Relaxed structures from a DFT study of SiI4 adsorbed on amorphous Al2O3 with 7.2 OH per nm²

They can include metastable forms and reference structures, such as a clean host or a free molecule. Learned potentials proposed many of the starting structures, and made any amorphous part.

A slab (Al36H14I4O61Si), relaxed in r2SCAN+rVV10 with the first 52 atoms held:
116
Lattice="10.3634 0 0 -0.0736 10.699 0 0 0 33" pbc="T T F"
H 0.559 4.656 5
H 9.607 0.713 5.199
H 5.632 10.403 5.731
O 0.467 5.129 5.829
O 9.748 10.666 5.761
H 9.216 6.821 6.071
O 5.081 10.394 6.52
H 5.85 3.325 6.611
H 1.074 0.032 6.696
O 8.667 6.339 6.703
O 9.895 2.857 6.856
O 7.309 9.059 6.923
O 7.394 1.112 7.008
O 5.21 2.731 7.013
O 2.407 3.369 7.13
Al 9.449 4.684 7.081
Al 1.776 5.05 7.104
O 2.843 6.349 7.106
Al 8.641 10.293 7.097
O 1.708 0.529 7.281
Al 1.059 2.227 7.485
Al 5.694 1.061 7.626
O 7.882 4.029 7.639
O 9.609 8.793 7.656
Al 5.698 9.097 7.78
Al 8.473 2.212 7.85
Al 8.071 7.673 7.858
O 3.776 9.044 8.201
Al 3.864 3.176 8.336
O 0.419 4.942 8.326
O 9.387 0.712 8.424
Al 3.141 7.388 8.432
O 4.031 1.361 8.509
O 6.329 7.542 8.528
Al 2.936 10.63 8.5
O 5.972 10.427 8.972
Al 6.879 4.149 9.114
O 0.801 2.328 9.245
O 5.134 4.168 9.174
Al 10.305 8.272 9.16
O 1.593 7.613 9.329
O 9.011 7.104 9.36
O 7.605 2.534 9.503
O 2.728 4.054 9.619
Al 0.226 0.58 9.739
O 4.096 6.629 9.674
Al 0.954 4.024 9.782
O 1.936 10.629 9.955
O 7.274 5.504 10.122
Al 5.875 6.843 10.183
O 9.971 9.604 10.252
Al 4.009 4.947 10.604
Al 5.878 10.117 10.643
Al 8.891 5.934 10.704
O 10.063 4.557 10.953
Al 8.011 1.816 11.092
Al 1.994 7.268 11.081
O 9.741 1.325 11.214
O 6.378 8.451 11.197
O 4.385 10.525 11.531
O 6.876 0.552 11.575
O 2.487 5.655 11.574
O 5.234 5.973 11.617
O 0.284 7.428 11.666
Al 2.545 10.412 11.673
O 4.513 3.566 11.778
Al 10.105 9.124 11.893
O 2.737 8.549 12.059
O 7.617 3.117 12.178
O 2.325 1.419 12.339
O 8.626 5.935 12.512
O 0.877 10.236 12.529
Al 0.396 1.217 12.723
Al 6.01 3.332 12.792
Al 9.699 4.383 12.816
Al 3.504 2.582 12.853
Al 7.086 8.512 12.879
Al 5.391 0.227 13.044
O 8.837 8.612 12.961
O 0.329 2.937 13.302
Al 2.281 5.348 13.316
Al 5.145 6.144 13.319
O 5.077 1.894 13.503
O 0.569 5.54 13.545
Al 9.974 7.06 13.479
H 1.258 3.255 13.653
O 2.649 3.745 13.811
O 6.498 7.151 13.8
O 6.675 10.006 13.788
O 9.4 0.96 13.94
O 6.053 4.722 13.916
O 3.5 6.583 13.871
Al 2.855 8.338 13.9
O 4.008 9.823 13.99
Al 7.651 5.638 14.098
O 1.014 8.093 14.194
O 8.66 4.143 14.327
Al 8.075 10.66 14.697
Al 9.143 2.533 14.891
O 8.866 6.742 14.939
H 4.242 9.902 14.933
H 0.746 8.623 14.963
O 7.624 1.551 15.426
H 8.601 7.577 15.38
O 3.083 8.202 15.812
O 8.596 9.399 15.764
H 3.256 7.257 15.948
H 7.068 1.7 16.193
O 10.159 2.556 16.263
I 1.674 0.111 16.529
H 9.147 9.619 16.52
H 0.224 3.349 16.583
I 5.529 9.283 17.297
Si 3.016 8.949 17.493
I 2.066 6.702 18.219
I 2.895 9.92 19.882

A slab (Al36H14I4O61Si), relaxed in r2SCAN+rVV10 with the first 52 atoms held:
116
Lattice="10.3634 0 0 -0.0736 10.699 0 0 0 33" pbc="T T F"
H 0.559 4.656 5
H 9.607 0.713 5.199
H 5.632 10.403 5.731
O 0.467 5.129 5.829
O 9.748 10.666 5.761
H 9.216 6.821 6.071
O 5.081 10.394 6.52
H 5.85 3.325 6.611
H 1.074 0.032 6.696
O 8.667 6.339 6.703
O 9.895 2.857 6.856
O 7.309 9.059 6.923
O 7.394 1.112 7.008
O 5.21 2.731 7.013
O 2.407 3.369 7.13
Al 9.449 4.684 7.081
Al 1.776 5.05 7.104
O 2.843 6.349 7.106
Al 8.641 10.293 7.097
O 1.708 0.529 7.281
Al 1.059 2.227 7.485
Al 5.694 1.061 7.626
O 7.882 4.029 7.639
O 9.609 8.793 7.656
Al 5.698 9.097 7.78
Al 8.473 2.212 7.85
Al 8.071 7.673 7.858
O 3.776 9.044 8.201
Al 3.864 3.176 8.336
O 0.419 4.942 8.326
O 9.387 0.712 8.424
Al 3.141 7.388 8.432
O 4.031 1.361 8.509
O 6.329 7.542 8.528
Al 2.936 10.63 8.5
O 5.972 10.427 8.972
Al 6.879 4.149 9.114
O 0.801 2.328 9.245
O 5.134 4.168 9.174
Al 10.305 8.272 9.16
O 1.593 7.613 9.329
O 9.011 7.104 9.36
O 7.605 2.534 9.503
O 2.728 4.054 9.619
Al 0.226 0.58 9.739
O 4.096 6.629 9.674
Al 0.954 4.024 9.782
O 1.936 10.629 9.955
O 7.274 5.504 10.122
Al 5.875 6.843 10.183
O 9.971 9.604 10.252
Al 4.009 4.947 10.604
Al 5.889 10.119 10.638
Al 8.893 5.934 10.704
O 10.052 4.542 10.953
Al 8.018 1.817 11.088
Al 1.986 7.263 11.081
O 9.745 1.328 11.21
O 6.375 8.448 11.191
O 4.388 10.533 11.485
O 6.885 0.556 11.576
O 2.476 5.648 11.572
O 5.232 5.976 11.623
O 0.259 7.412 11.655
Al 2.553 10.397 11.688
O 4.518 3.566 11.759
Al 10.096 9.117 11.898
O 2.726 8.534 12.057
O 7.647 3.126 12.182
O 2.305 1.427 12.32
O 8.605 5.918 12.518
O 0.877 10.222 12.538
Al 0.392 1.2 12.715
Al 3.494 2.588 12.82
Al 6.017 3.333 12.772
Al 9.658 4.347 12.81
Al 7.063 8.5 12.871
Al 5.35 0.235 13.026
O 8.815 8.608 12.961
Al 2.264 5.358 13.318
Al 5.127 6.143 13.33
O 0.298 2.907 13.353
O 5.075 1.911 13.481
O 0.54 5.504 13.527
Al 9.948 7.028 13.453
H 1.241 3.247 13.659
O 2.627 3.739 13.789
O 6.493 7.142 13.809
O 6.614 9.985 13.781
O 9.383 0.912 13.915
O 6.043 4.709 13.907
O 3.488 6.581 13.878
Al 2.838 8.345 13.926
O 3.884 10.001 13.879
Al 7.636 5.618 14.112
O 0.972 8.033 14.167
O 8.655 4.13 14.36
Al 8.029 10.653 14.656
Al 9.16 2.497 14.871
H 3.872 10.074 14.851
O 8.858 6.733 14.954
H 0.795 8.443 15.023
H 8.574 7.585 15.346
O 7.592 1.559 15.354
O 2.987 8.694 15.67
O 8.473 9.412 15.793
H 6.951 1.805 16.024
O 10.095 2.384 16.303
H 2.917 7.989 16.312
H 0.372 3.047 16.558
H 8.948 9.676 16.583
I 4.217 2.481 16.914
I 1.643 5.484 17.039
I 5.56 6.266 17.236
Si 3.805 4.685 17.871
I 3.728 4.524 20.299

A slab (Al36H14I4O61Si), relaxed in r2SCAN+rVV10 with the first 52 atoms held:
116
Lattice="10.3634 0 0 -0.0736 10.699 0 0 0 33" pbc="T T F"
H 0.559 4.656 5
H 9.607 0.713 5.199
H 5.632 10.403 5.731
O 0.467 5.129 5.829
O 9.748 10.666 5.761
H 9.216 6.821 6.071
O 5.081 10.394 6.52
H 5.85 3.325 6.611
H 1.074 0.032 6.696
O 8.667 6.339 6.703
O 9.895 2.857 6.856
O 7.309 9.059 6.923
O 7.394 1.112 7.008
O 5.21 2.731 7.013
O 2.407 3.369 7.13
Al 9.449 4.684 7.081
Al 1.776 5.05 7.104
O 2.843 6.349 7.106
Al 8.641 10.293 7.097
O 1.708 0.529 7.281
Al 1.059 2.227 7.485
Al 5.694 1.061 7.626
O 7.882 4.029 7.639
O 9.609 8.793 7.656
Al 5.698 9.097 7.78
Al 8.473 2.212 7.85
Al 8.071 7.673 7.858
O 3.776 9.044 8.201
Al 3.864 3.176 8.336
O 0.419 4.942 8.326
O 9.387 0.712 8.424
Al 3.141 7.388 8.432
O 4.031 1.361 8.509
O 6.329 7.542 8.528
Al 2.936 10.63 8.5
O 5.972 10.427 8.972
Al 6.879 4.149 9.114
O 0.801 2.328 9.245
O 5.134 4.168 9.174
Al 10.305 8.272 9.16
O 1.593 7.613 9.329
O 9.011 7.104 9.36
O 7.605 2.534 9.503
O 2.728 4.054 9.619
Al 0.226 0.58 9.739
O 4.096 6.629 9.674
Al 0.954 4.024 9.782
O 1.936 10.629 9.955
O 7.274 5.504 10.122
Al 5.875 6.843 10.183
O 9.971 9.604 10.252
Al 4.009 4.947 10.604
Al 5.887 10.125 10.643
Al 8.891 5.934 10.702
O 10.053 4.545 10.952
Al 8.016 1.816 11.088
Al 1.99 7.266 11.082
O 9.745 1.326 11.214
O 6.372 8.451 11.188
O 4.387 10.536 11.502
O 6.892 0.552 11.577
O 2.476 5.647 11.57
O 5.233 5.972 11.62
O 0.27 7.423 11.665
Al 2.552 10.394 11.688
O 4.516 3.569 11.77
Al 10.093 9.124 11.896
O 2.737 8.532 12.059
O 7.638 3.121 12.183
O 2.304 1.427 12.322
O 8.613 5.928 12.512
O 0.88 10.22 12.534
Al 0.396 1.197 12.716
Al 3.493 2.586 12.824
Al 6.016 3.332 12.785
Al 9.666 4.359 12.807
Al 7.065 8.508 12.865
O 8.815 8.621 12.961
Al 5.335 0.231 13.05
O 0.293 2.908 13.344
Al 2.268 5.356 13.314
Al 5.135 6.14 13.325
O 5.067 1.912 13.497
O 0.547 5.503 13.533
Al 9.962 7.036 13.457
H 1.234 3.245 13.654
O 2.618 3.732 13.797
O 6.496 7.147 13.796
O 6.61 9.987 13.785
O 9.405 0.908 13.937
O 6.054 4.716 13.913
O 3.498 6.567 13.876
Al 2.844 8.33 13.928
O 3.872 9.991 13.907
Al 7.644 5.631 14.109
O 0.989 8.033 14.174
O 8.658 4.138 14.343
Al 8.028 10.655 14.657
Al 9.161 2.51 14.858
O 8.867 6.743 14.941
H 3.857 10.052 14.881
H 0.91 8.229 15.118
O 7.594 1.571 15.335
H 8.573 7.582 15.351
O 2.964 8.601 15.695
O 8.415 9.424 15.82
H 6.98 1.822 16.029
O 10.112 2.481 16.295
H 3.258 7.89 16.265
H 0.319 3.22 16.505
H 8.981 9.651 16.56
I 3.893 3.955 16.844
I 6.027 7.246 17.4
I 7.637 3.74 18.166
Si 5.553 5.013 18.284
I 4.746 5.172 20.578

A slab (Al36H14I4O61Si), relaxed in r2SCAN+rVV10 with the first 52 atoms held:
116
Lattice="10.3634 0 0 -0.0736 10.699 0 0 0 33" pbc="T T F"
H 0.559 4.656 5
H 9.607 0.713 5.199
H 5.632 10.403 5.731
O 0.467 5.129 5.829
O 9.748 10.666 5.761
H 9.216 6.821 6.071
O 5.081 10.394 6.52
H 5.85 3.325 6.611
H 1.074 0.032 6.696
O 8.667 6.339 6.703
O 9.895 2.857 6.856
O 7.309 9.059 6.923
O 7.394 1.112 7.008
O 5.21 2.731 7.013
O 2.407 3.369 7.13
Al 9.449 4.684 7.081
Al 1.776 5.05 7.104
O 2.843 6.349 7.106
Al 8.641 10.293 7.097
O 1.708 0.529 7.281
Al 1.059 2.227 7.485
Al 5.694 1.061 7.626
O 7.882 4.029 7.639
O 9.609 8.793 7.656
Al 5.698 9.097 7.78
Al 8.473 2.212 7.85
Al 8.071 7.673 7.858
O 3.776 9.044 8.201
Al 3.864 3.176 8.336
O 0.419 4.942 8.326
O 9.387 0.712 8.424
Al 3.141 7.388 8.432
O 4.031 1.361 8.509
O 6.329 7.542 8.528
Al 2.936 10.63 8.5
O 5.972 10.427 8.972
Al 6.879 4.149 9.114
O 0.801 2.328 9.245
O 5.134 4.168 9.174
Al 10.305 8.272 9.16
O 1.593 7.613 9.329
O 9.011 7.104 9.36
O 7.605 2.534 9.503
O 2.728 4.054 9.619
Al 0.226 0.58 9.739
O 4.096 6.629 9.674
Al 0.954 4.024 9.782
O 1.936 10.629 9.955
O 7.274 5.504 10.122
Al 5.875 6.843 10.183
O 9.971 9.604 10.252
Al 4.009 4.947 10.604
Al 5.895 10.116 10.64
Al 8.886 5.93 10.7
O 10.059 4.556 10.952
Al 8.015 1.817 11.093
Al 1.992 7.266 11.078
O 9.743 1.317 11.219
O 6.38 8.448 11.195
O 4.398 10.528 11.498
O 6.891 0.548 11.582
O 2.485 5.656 11.58
O 5.236 5.971 11.615
O 0.289 7.446 11.686
Al 2.56 10.414 11.694
O 4.514 3.57 11.771
Al 10.093 9.142 11.895
O 2.743 8.539 12.043
O 7.621 3.12 12.179
O 2.309 1.436 12.324
O 8.621 5.938 12.508
O 0.885 10.224 12.549
Al 0.392 1.207 12.731
Al 3.489 2.6 12.841
Al 6.008 3.336 12.79
Al 9.685 4.376 12.815
Al 7.075 8.516 12.88
Al 5.359 0.242 13.033
O 8.825 8.626 12.96
O 0.312 2.927 13.316
Al 2.273 5.366 13.327
Al 5.146 6.143 13.315
O 5.063 1.907 13.498
O 0.554 5.525 13.54
Al 9.974 7.059 13.463
H 1.234 3.255 13.661
O 2.645 3.759 13.811
O 6.495 7.152 13.801
O 6.611 9.994 13.798
O 9.38 0.946 13.941
O 6.052 4.723 13.916
O 3.512 6.601 13.873
Al 2.837 8.364 13.875
O 3.795 10.003 13.887
Al 7.65 5.644 14.1
O 1.041 8.036 14.24
O 8.651 4.145 14.334
H 3.591 10.418 14.749
Al 8.036 10.656 14.695
Al 9.132 2.526 14.884
O 8.868 6.757 14.931
H 0.941 7.952 15.207
O 7.595 1.561 15.406
H 8.595 7.599 15.359
O 3.193 8.296 15.761
O 8.51 9.401 15.784
H 3.599 7.423 15.866
H 7.047 1.721 16.177
O 10.154 2.554 16.257
I 1.975 0.333 16.523
H 9.154 9.587 16.472
H 0.149 3.373 16.599
Si 2.95 8.941 17.471
I 1.273 7.007 17.718
I 5.468 8.768 17.669
I 2.636 9.688 19.915

A slab (Al36H14I4O61Si), relaxed in r2SCAN+rVV10 with the first 52 atoms held:
116
Lattice="10.3634 0 0 -0.0736 10.699 0 0 0 33" pbc="T T F"
H 0.559 4.656 5
H 9.607 0.713 5.199
H 5.632 10.403 5.731
O 0.467 5.129 5.829
O 9.748 10.666 5.761
H 9.216 6.821 6.071
O 5.081 10.394 6.52
H 5.85 3.325 6.611
H 1.074 0.032 6.696
O 8.667 6.339 6.703
O 9.895 2.857 6.856
O 7.309 9.059 6.923
O 7.394 1.112 7.008
O 5.21 2.731 7.013
O 2.407 3.369 7.13
Al 9.449 4.684 7.081
Al 1.776 5.05 7.104
O 2.843 6.349 7.106
Al 8.641 10.293 7.097
O 1.708 0.529 7.281
Al 1.059 2.227 7.485
Al 5.694 1.061 7.626
O 7.882 4.029 7.639
O 9.609 8.793 7.656
Al 5.698 9.097 7.78
Al 8.473 2.212 7.85
Al 8.071 7.673 7.858
O 3.776 9.044 8.201
Al 3.864 3.176 8.336
O 0.419 4.942 8.326
O 9.387 0.712 8.424
Al 3.141 7.388 8.432
O 4.031 1.361 8.509
O 6.329 7.542 8.528
Al 2.936 10.63 8.5
O 5.972 10.427 8.972
Al 6.879 4.149 9.114
O 0.801 2.328 9.245
O 5.134 4.168 9.174
Al 10.305 8.272 9.16
O 1.593 7.613 9.329
O 9.011 7.104 9.36
O 7.605 2.534 9.503
O 2.728 4.054 9.619
Al 0.226 0.58 9.739
O 4.096 6.629 9.674
Al 0.954 4.024 9.782
O 1.936 10.629 9.955
O 7.274 5.504 10.122
Al 5.875 6.843 10.183
O 9.971 9.604 10.252
Al 4.009 4.947 10.604
Al 5.91 10.111 10.639
Al 8.884 5.932 10.713
O 10.051 4.548 10.948
Al 8.036 1.832 11.09
Al 1.997 7.258 11.067
O 9.75 1.312 11.216
O 6.405 8.45 11.197
O 4.409 10.527 11.505
O 6.874 0.585 11.581
O 2.482 5.647 11.572
O 5.227 5.978 11.613
O 0.313 7.465 11.699
Al 2.569 10.415 11.686
O 4.54 3.554 11.751
Al 10.11 9.145 11.9
O 2.775 8.534 12.009
O 7.695 3.127 12.214
O 2.318 1.445 12.329
O 8.639 5.988 12.502
O 0.906 10.232 12.543
Al 0.408 1.219 12.717
Al 3.507 2.61 12.834
Al 6.044 3.349 12.771
Al 9.573 4.412 12.839
Al 7.096 8.469 12.889
Al 5.416 0.269 12.992
O 8.846 8.681 13.003
O 0.249 2.941 13.33
Al 2.261 5.35 13.314
Al 5.17 6.124 13.318
O 5.081 1.909 13.5
Al 9.948 7.033 13.455
O 0.551 5.525 13.551
H 1.166 3.276 13.659
O 2.636 3.748 13.799
O 6.476 7.16 13.837
Al 2.874 8.314 13.815
O 6.611 9.981 13.775
O 9.428 0.908 13.942
O 6.037 4.694 13.893
O 3.507 6.596 13.855
O 3.764 9.965 13.911
O 1.099 8.077 14.263
O 8.637 4.166 14.434
Al 7.533 5.634 14.55
Al 8.059 10.627 14.643
H 3.564 10.429 14.738
Al 9.159 2.513 14.857
O 8.926 6.799 14.957
H 0.762 8.642 14.974
O 7.615 1.539 15.347
H 8.675 7.638 15.399
O 8.589 9.412 15.767
H 6.878 1.815 15.893
O 3.459 8.203 15.9
H 4.082 7.445 16.014
O 10.226 2.427 16.218
H 0.155 3.239 16.633
I 1.735 0.185 16.683
H 8.391 9.483 16.703
I 6.267 5.888 16.947
Si 3.262 9.13 17.272
I 5.386 10.18 17.863
I 2.479 7.699 19.055

A slab (Al36H14I4O61Si), relaxed in r2SCAN+rVV10 with the first 52 atoms held:
116
Lattice="10.3634 0 0 -0.0736 10.699 0 0 0 33" pbc="T T F"
H 0.559 4.656 5
H 9.607 0.713 5.199
H 5.632 10.403 5.731
O 0.467 5.129 5.829
O 9.748 10.666 5.761
H 9.216 6.821 6.071
O 5.081 10.394 6.52
H 5.85 3.325 6.611
H 1.074 0.032 6.696
O 8.667 6.339 6.703
O 9.895 2.857 6.856
O 7.309 9.059 6.923
O 7.394 1.112 7.008
O 5.21 2.731 7.013
O 2.407 3.369 7.13
Al 9.449 4.684 7.081
Al 1.776 5.05 7.104
O 2.843 6.349 7.106
Al 8.641 10.293 7.097
O 1.708 0.529 7.281
Al 1.059 2.227 7.485
Al 5.694 1.061 7.626
O 7.882 4.029 7.639
O 9.609 8.793 7.656
Al 5.698 9.097 7.78
Al 8.473 2.212 7.85
Al 8.071 7.673 7.858
O 3.776 9.044 8.201
Al 3.864 3.176 8.336
O 0.419 4.942 8.326
O 9.387 0.712 8.424
Al 3.141 7.388 8.432
O 4.031 1.361 8.509
O 6.329 7.542 8.528
Al 2.936 10.63 8.5
O 5.972 10.427 8.972
Al 6.879 4.149 9.114
O 0.801 2.328 9.245
O 5.134 4.168 9.174
Al 10.305 8.272 9.16
O 1.593 7.613 9.329
O 9.011 7.104 9.36
O 7.605 2.534 9.503
O 2.728 4.054 9.619
Al 0.226 0.58 9.739
O 4.096 6.629 9.674
Al 0.954 4.024 9.782
O 1.936 10.629 9.955
O 7.274 5.504 10.122
Al 5.875 6.843 10.183
O 9.971 9.604 10.252
Al 4.009 4.947 10.604
Al 5.907 10.121 10.646
Al 8.885 5.928 10.699
O 10.057 4.556 10.945
Al 8.03 1.816 11.085
Al 1.993 7.261 11.078
O 9.756 1.317 11.219
O 6.394 8.444 11.188
O 4.403 10.508 11.524
O 6.926 0.541 11.561
O 2.492 5.656 11.585
O 5.229 5.98 11.621
O 0.288 7.448 11.687
Al 2.556 10.402 11.684
O 4.533 3.563 11.752
Al 10.095 9.142 11.896
O 2.741 8.531 12.053
O 7.654 3.122 12.176
O 2.33 1.415 12.331
O 8.621 5.938 12.509
O 0.888 10.224 12.545
Al 0.406 1.21 12.727
Al 3.512 2.588 12.822
Al 6.028 3.324 12.77
Al 9.679 4.364 12.808
Al 7.084 8.508 12.87
O 8.838 8.639 12.988
Al 5.327 0.208 13.073
O 0.325 2.929 13.293
Al 2.279 5.356 13.334
Al 5.15 6.137 13.327
O 5.083 1.894 13.467
O 0.557 5.531 13.513
Al 9.976 7.051 13.461
H 1.249 3.253 13.639
O 2.658 3.745 13.777
O 6.507 7.147 13.795
O 6.616 9.987 13.775
O 6.064 4.71 13.896
O 3.51 6.607 13.887
Al 2.856 8.324 13.884
O 9.43 0.929 13.973
O 3.817 9.909 13.965
Al 7.653 5.632 14.105
O 1.047 8.068 14.249
O 8.665 4.139 14.343
Al 8.04 10.653 14.67
Al 9.14 2.522 14.91
O 8.877 6.753 14.934
H 3.86 10.32 14.876
H 0.782 8.396 15.118
H 8.591 7.604 15.333
O 7.617 1.544 15.398
O 8.548 9.397 15.769
H 6.836 1.688 15.953
O 3.087 8.329 15.962
O 10.212 2.753 16.232
H 3.486 9.201 16.313
H 0.247 2.036 16.724
H 8.239 9.45 16.676
I 1.689 5.324 16.771
I 4.528 0.508 16.922
Si 3.193 7.166 17.177
I 5.531 6.439 17.294
I 2.598 8.261 19.262

A slab (Al36H14O61), relaxed in r2SCAN+rVV10 with the first 52 atoms held:
111
Lattice="10.3634 0 0 -0.0736 10.699 0 0 0 29" pbc="T T F"
H 0.559 4.656 5
H 9.607 0.713 5.199
H 5.632 10.403 5.731
O 0.467 5.129 5.829
O 9.748 10.666 5.761
H 9.216 6.821 6.071
O 5.081 10.394 6.52
H 5.85 3.325 6.611
H 1.074 0.032 6.696
O 8.667 6.339 6.703
O 9.895 2.857 6.856
O 7.309 9.059 6.923
O 7.394 1.112 7.008
O 5.21 2.731 7.013
O 2.407 3.369 7.13
Al 9.449 4.684 7.081
Al 1.776 5.05 7.104
O 2.843 6.349 7.106
Al 8.641 10.293 7.097
O 1.708 0.529 7.281
Al 1.059 2.227 7.485
Al 5.694 1.061 7.626
O 7.882 4.029 7.639
O 9.609 8.793 7.656
Al 8.473 2.212 7.85
Al 5.698 9.097 7.78
Al 8.071 7.673 7.858
O 3.776 9.044 8.201
Al 3.864 3.176 8.336
O 0.419 4.942 8.326
O 9.387 0.712 8.424
Al 3.141 7.388 8.432
O 4.031 1.361 8.509
O 6.329 7.542 8.528
Al 2.936 10.63 8.5
O 5.972 10.427 8.972
Al 6.879 4.149 9.114
O 0.801 2.328 9.245
O 5.134 4.168 9.174
Al 10.305 8.272 9.16
O 1.593 7.613 9.329
O 9.011 7.104 9.36
O 7.605 2.534 9.503
O 2.728 4.054 9.619
Al 0.226 0.58 9.739
O 4.096 6.629 9.674
Al 0.954 4.024 9.782
O 1.936 10.629 9.955
O 7.274 5.504 10.122
Al 5.875 6.843 10.183
O 9.971 9.604 10.252
Al 4.009 4.947 10.604
Al 5.889 10.121 10.641
Al 8.892 5.934 10.701
O 10.053 4.546 10.951
Al 8.016 1.819 11.087
Al 1.986 7.265 11.084
O 9.744 1.326 11.215
O 6.375 8.449 11.192
O 4.389 10.534 11.498
O 6.89 0.555 11.575
O 2.479 5.649 11.572
O 5.234 5.972 11.622
O 0.263 7.422 11.661
Al 2.554 10.393 11.686
O 4.518 3.565 11.765
Al 10.094 9.124 11.898
O 2.733 8.532 12.063
O 7.634 3.125 12.177
O 2.313 1.423 12.325
O 8.61 5.928 12.511
O 0.881 10.224 12.53
Al 0.407 1.206 12.71
Al 3.496 2.589 12.829
Al 6.014 3.336 12.779
Al 9.674 4.361 12.809
Al 7.063 8.505 12.874
Al 5.347 0.235 13.04
O 8.815 8.628 12.969
O 0.305 2.916 13.335
Al 2.266 5.353 13.318
Al 5.127 6.142 13.327
O 5.075 1.913 13.499
O 0.547 5.513 13.526
Al 9.957 7.036 13.461
H 1.245 3.254 13.665
O 2.627 3.736 13.793
O 6.488 7.146 13.808
O 6.623 9.996 13.781
O 6.045 4.715 13.918
O 3.491 6.571 13.883
Al 2.843 8.335 13.934
O 3.894 9.983 13.906
O 9.436 0.913 13.954
Al 7.643 5.624 14.096
O 0.978 8.044 14.172
O 8.654 4.132 14.341
Al 8.052 10.651 14.646
Al 9.192 2.521 14.87
O 8.852 6.738 14.939
H 3.906 10.046 14.878
H 0.822 8.371 15.067
O 7.618 1.56 15.347
H 8.568 7.582 15.346
O 2.994 8.631 15.692
O 8.493 9.409 15.78
H 6.91 1.818 15.938
O 10.156 2.649 16.279
H 3.006 7.888 16.295
H 0.337 1.941 16.614
H 8.764 9.631 16.671
